Relaxed structures from a DFT study of the asymmetric 50.1° grain boundary (2 -3 0)/(-2 8 -7) (Σ39) in fcc Rh

They can include metastable forms and reference structures, such as a clean host or a free molecule. Learned potentials proposed many of the starting structures, and made any amorphous part.

A form of the boundary (Rh170), relaxed in r2SCAN:
170
Lattice="7.1103 0 0.0068 3.0473 10.9871 0.0007 -1.483 1.8373 30.4686" pbc="T T T"
Rh 5.837 0.352 0.247
Rh 6.854 4.018 0.258
Rh 7.872 7.671 0.276
Rh 3.299 1.06 0.78
Rh 4.321 4.713 0.798
Rh 5.333 8.385 0.81
Rh 0.761 1.765 1.316
Rh 1.777 5.416 1.318
Rh 2.79 9.087 1.313
Rh 5.334 2.452 1.823
Rh 6.346 6.131 1.835
Rh 7.366 9.793 1.855
Rh 2.797 3.159 2.369
Rh 3.81 6.83 2.374
Rh 4.824 10.504 2.376
Rh 6.341 0.209 2.9
Rh 7.353 3.869 2.891
Rh 8.374 7.54 2.896
Rh 3.796 0.907 3.43
Rh 4.827 4.568 3.411
Rh 5.839 8.256 3.447
Rh 1.256 1.634 3.949
Rh 2.292 5.28 3.929
Rh 3.29 8.944 3.933
Rh 5.827 2.309 4.473
Rh 6.861 6.002 4.457
Rh 7.861 9.659 4.519
Rh 3.308 2.998 5.008
Rh 4.345 6.663 5.006
Rh 5.331 10.381 5.028
Rh 0.75 3.76 5.499
Rh 1.8 7.409 5.534
Rh 2.792 11.047 5.529
Rh 4.276 0.736 6.103
Rh 5.311 4.418 6.069
Rh 6.397 8.125 6.131
Rh 2.81 5.128 6.513
Rh 3.883 8.722 6.477
Rh 1.761 1.553 6.589
Rh 7.323 5.906 6.994
Rh 6.311 2.241 7.087
Rh 8.496 9.442 7.194
Rh 3.69 2.887 7.656
Rh 4.791 6.449 7.709
Rh 3.633 10.803 7.96
Rh 1.105 3.837 8.125
Rh 6.072 9.697 8.25
Rh 4.922 0.683 8.604
Rh 2.156 6.197 8.724
Rh 3.573 8.398 8.953
Rh 2.485 1.11 9.312
Rh 5.285 3.95 9.254
Rh 0.186 1.953 9.456
Rh 6.728 6.119 9.495
Rh 8.107 8.358 9.613
Rh 2.508 10.474 10.132
Rh 2.678 3.894 10.155
Rh 4.179 6.152 10.367
Rh 5.63 8.352 10.555
Rh 7.071 10.529 10.775
Rh 5.469 1.777 11.04
Rh 7.211 4.005 11.068
Rh 1.594 6.185 11.273
Rh 3.07 8.382 11.526
Rh 4.599 10.645 11.599
Rh 3.03 1.844 11.799
Rh 4.62 4.056 11.954
Rh 6.153 6.251 12.154
Rh 7.651 8.445 12.343
Rh 0.511 1.889 12.615
Rh 9.167 10.658 12.63
Rh 2.083 4.082 12.837
Rh 3.611 6.288 13.046
Rh 5.116 8.503 13.208
Rh 6.63 10.705 13.423
Rh 5.076 1.94 13.595
Rh 6.653 4.143 13.697
Rh 1.064 6.339 13.913
Rh 2.572 8.541 14.148
Rh 4.109 10.754 14.258
Rh 2.553 1.975 14.425
Rh 4.099 4.181 14.613
Rh 5.626 6.397 14.792
Rh 7.143 8.587 14.986
Rh 8.675 10.796 15.211
Rh 0.029 2.022 15.259
Rh 1.561 4.231 15.484
Rh 3.078 6.421 15.679
Rh 4.605 8.637 15.857
Rh 6.151 10.843 16.046
Rh 4.595 2.064 16.213
Rh 6.132 4.277 16.323
Rh 7.64 6.479 16.558
Rh 2.051 8.675 16.773
Rh 3.628 10.878 16.875
Rh 2.074 2.113 17.048
Rh 3.588 4.315 17.263
Rh 5.093 6.53 17.425
Rh 6.621 8.736 17.634
Rh -0.464 2.16 17.841
Rh 8.193 10.929 17.856
Rh 1.053 4.373 18.127
Rh 2.551 6.567 18.316
Rh 4.084 8.762 18.516
Rh 5.674 10.974 18.671
Rh 4.104 2.173 18.871
Rh 5.634 4.436 18.944
Rh 7.11 6.633 19.198
Rh 1.493 8.814 19.402
Rh 3.235 11.041 19.43
Rh 1.633 2.289 19.695
Rh 3.074 4.467 19.915
Rh 4.525 6.667 20.103
Rh 6.196 2.344 20.339
Rh 6.025 8.924 20.316
Rh 0.597 4.46 20.857
Rh 1.975 6.699 20.975
Rh 8.518 10.865 21.014
Rh 3.419 8.868 21.216
Rh 6.219 11.708 21.158
Rh 5.13 4.42 21.517
Rh 6.547 6.621 21.746
Rh 3.782 12.135 21.866
Rh 2.632 3.121 22.22
Rh 7.599 8.981 22.345
Rh 5.071 2.015 22.51
Rh 3.913 6.369 22.762
Rh 5.014 9.931 22.814
Rh 0.208 3.377 23.277
Rh 2.393 10.577 23.383
Rh 1.381 6.912 23.476
Rh 6.943 11.265 23.881
Rh 4.821 4.096 23.993
Rh 5.893 7.69 23.958
Rh 2.307 4.693 24.339
Rh 3.393 8.4 24.401
Rh 4.427 12.082 24.368
Rh 5.911 1.772 24.941
Rh 6.904 5.409 24.936
Rh 7.954 9.058 24.971
Rh 3.373 2.437 25.442
Rh 4.358 6.155 25.465
Rh 5.396 9.82 25.462
Rh 0.843 3.159 25.952
Rh 1.842 6.816 26.014
Rh 2.877 10.509 25.998
Rh 5.414 3.874 26.538
Rh 6.412 7.538 26.542
Rh 7.448 11.184 26.521
Rh 2.864 4.563 27.023
Rh 4.907 11.911 27.04
Rh 3.877 8.251 27.06
Rh 0.33 5.278 27.574
Rh 1.35 8.949 27.579
Rh 2.363 12.609 27.571
Rh 3.879 2.314 28.095
Rh 4.894 5.988 28.096
Rh 5.907 9.659 28.102
Rh 1.338 3.025 28.615
Rh 2.358 6.687 28.636
Rh 3.37 10.366 28.647
Rh 5.914 3.731 29.157
Rh 6.927 7.402 29.152
Rh 7.942 11.053 29.155
Rh 3.37 4.433 29.661
Rh 4.383 8.105 29.673
Rh 5.404 11.758 29.69
Rh 0.831 5.147 30.194
Rh 1.849 8.801 30.212
Rh 2.867 12.466 30.224
